Relaxed point defects in MnPd3 (I4/mmm)

Each is one defect in a periodic cell, named by the atoms that it adds and removes. Nearby atoms may have rearranged, and its site needn't be the most stable one. Unless it was free, the lattice is the bulk crystal's, which may come from another functional.

One Mn vacancy (Mn19Pd60, net moment 3.8 μB), relaxed in r2SCAN:
79
Lattice="-3.8966 7.7932 0 7.7932 3.8966 0 -3.8966 0 -15.6544" pbc="T T T"
Pd -3.901 1.934 -15.637
Pd 0 1.948 -15.643
Pd -1.959 3.894 -15.646
Pd 1.963 3.892 -15.638
Pd 0.003 5.834 -15.646
Pd -3.899 5.856 -15.646
Pd -5.859 7.798 -15.637
Pd -1.937 7.796 -15.646
Pd 1.948 7.793 -15.643
Pd 0.004 9.756 -15.637
Pd -1.967 1.938 -13.702
Mn -3.915 3.909 -13.702
Mn -0.012 3.878 -13.702
Pd -1.948 5.845 -13.695
Pd 1.959 5.825 -13.701
Pd -5.854 5.864 -13.702
Mn -3.884 7.812 -13.702
Mn 0.019 7.78 -13.702
Pd -1.929 9.751 -13.702
Pd 0 1.948 -11.753
Pd 1.967 3.891 -11.763
Pd 3.891 5.826 -11.763
Pd -5.864 7.798 -11.763
Pd 1.948 7.793 -11.753
Pd 0.005 9.76 -11.764
Pd -1.959 3.891 -11.748
Pd 0.005 5.835 -11.748
Pd -3.902 5.856 -11.748
Pd -1.938 7.799 -11.748
Mn -1.951 1.947 -9.784
Pd -3.9 3.888 -9.798
Pd 0.008 3.893 -9.798
Pd 3.896 3.896 -9.793
Mn -1.949 5.845 -9.783
Mn 1.949 5.843 -9.785
Pd -3.906 7.796 -9.798
Pd 0.003 7.802 -9.798
Mn -1.947 9.743 -9.784
Mn 1.946 9.743 -9.784
Pd -1.949 0 -7.828
Pd 0 1.948 -7.83
Pd -1.945 3.896 -7.836
Pd 1.948 3.897 -7.828
Pd -3.897 5.841 -7.836
Pd 0 5.848 -7.837
Pd 3.897 5.845 -7.828
Pd -1.951 7.793 -7.836
Pd 1.948 7.793 -7.83
Pd 0 9.742 -7.828
Mn 1.949 1.948 -5.878
Mn -1.948 1.95 -5.878
Pd 0.001 3.9 -5.868
Pd 3.896 3.898 -5.866
Mn -1.947 5.844 -5.881
Mn 1.948 5.846 -5.876
Pd -3.896 7.791 -5.87
Pd -0.001 7.792 -5.868
Pd 3.898 7.793 -5.868
Mn 1.948 9.74 -5.878
Pd 0 1.949 -3.913
Pd -1.948 3.897 -3.906
Pd 1.95 3.897 -3.904
Pd 5.845 3.897 -3.912
Pd 0 5.843 -3.904
Pd 3.897 5.847 -3.904
Pd -1.948 7.793 -3.912
Pd 1.947 7.793 -3.905
Pd 0 9.741 -3.906
Pd 3.897 9.74 -3.912
Pd 1.945 1.946 -1.949
Mn -0.002 3.884 -1.931
Mn 3.908 3.894 -1.931
Pd -1.951 5.848 -1.948
Pd 1.948 5.845 -1.947
Pd 5.848 5.842 -1.949
Mn -3.897 7.793 -1.949
Mn -0.012 7.795 -1.931
Mn 3.898 7.805 -1.931
Pd 1.951 9.744 -1.949

One Pd vacancy (Mn20Pd59, net moment 0.6 μB), relaxed in r2SCAN:
79
Lattice="-3.8966 7.7932 0 7.7932 3.8966 0 -3.8966 0 -15.6544" pbc="T T T"
Pd -3.896 1.948 -15.65
Pd 0 1.948 -15.648
Pd -1.946 3.897 -15.646
Pd 1.949 3.897 -15.65
Pd -3.897 5.843 -15.646
Pd 0 5.847 -15.646
Pd -5.845 7.793 -15.65
Pd -1.95 7.793 -15.646
Pd 1.948 7.794 -15.648
Pd 0 9.742 -15.65
Pd -1.951 1.944 -13.685
Mn -3.898 3.889 -13.687
Mn 0.009 3.895 -13.687
Mn 3.897 3.897 -13.698
Pd -5.848 5.848 -13.684
Pd -1.948 5.845 -13.684
Pd 1.953 5.842 -13.685
Mn -3.904 7.795 -13.687
Mn 0.002 7.801 -13.687
Pd -1.944 9.745 -13.685
Pd 0.001 1.949 -11.73
Pd -1.955 3.889 -11.73
Pd 1.978 3.895 -11.712
Pd 0.006 5.839 -11.73
Pd 3.895 5.816 -11.711
Pd -3.903 5.851 -11.73
Pd -5.873 7.795 -11.712
Pd -1.942 7.8 -11.731
Pd 1.948 7.793 -11.729
Pd 0.002 9.77 -11.712
Mn -1.976 1.927 -9.778
Pd -3.904 3.888 -9.787
Pd 0.009 3.89 -9.787
Mn -1.949 5.845 -9.775
Mn 1.969 5.818 -9.778
Pd -3.906 7.8 -9.787
Pd 0.006 7.802 -9.787
Mn -1.922 9.763 -9.778
Mn 1.926 9.768 -9.778
Pd 1.98 3.892 -7.865
Pd 5.813 3.901 -7.865
Pd 3.891 5.812 -7.866
Pd 0.004 9.774 -7.866
Pd 0 1.948 -7.838
Pd -1.957 3.888 -7.837
Pd 0.008 5.837 -7.837
Pd -3.906 5.853 -7.837
Pd -1.94 7.802 -7.837
Pd 1.948 7.793 -7.838
Mn -1.951 1.948 -5.888
Mn 1.951 1.949 -5.888
Pd 0 3.893 -5.881
Pd 3.897 3.897 -5.886
Mn -1.948 5.845 -5.89
Mn 1.949 5.842 -5.888
Pd -3.896 7.797 -5.881
Pd 0.004 7.793 -5.881
Pd 3.893 7.793 -5.881
Mn 1.949 9.744 -5.888
Pd 0 1.948 -3.919
Pd -1.949 3.896 -3.919
Pd 1.95 3.896 -3.917
Pd 5.843 3.898 -3.916
Pd -3.898 5.846 -3.919
Pd 0.001 5.844 -3.919
Pd 3.895 5.843 -3.916
Pd -1.947 7.795 -3.919
Pd 1.949 7.793 -3.919
Pd 0.001 9.743 -3.917
Pd 1.949 1.949 -1.958
Pd -1.948 5.845 -1.959
Pd 1.947 5.845 -1.956
Pd 5.844 5.846 -1.958
Mn -3.897 7.793 -1.95
Pd 1.948 9.741 -1.958
Mn 0 3.897 -1.948
Mn 3.896 3.897 -1.946
Mn -0.001 7.792 -1.948
Mn 3.896 7.793 -1.948
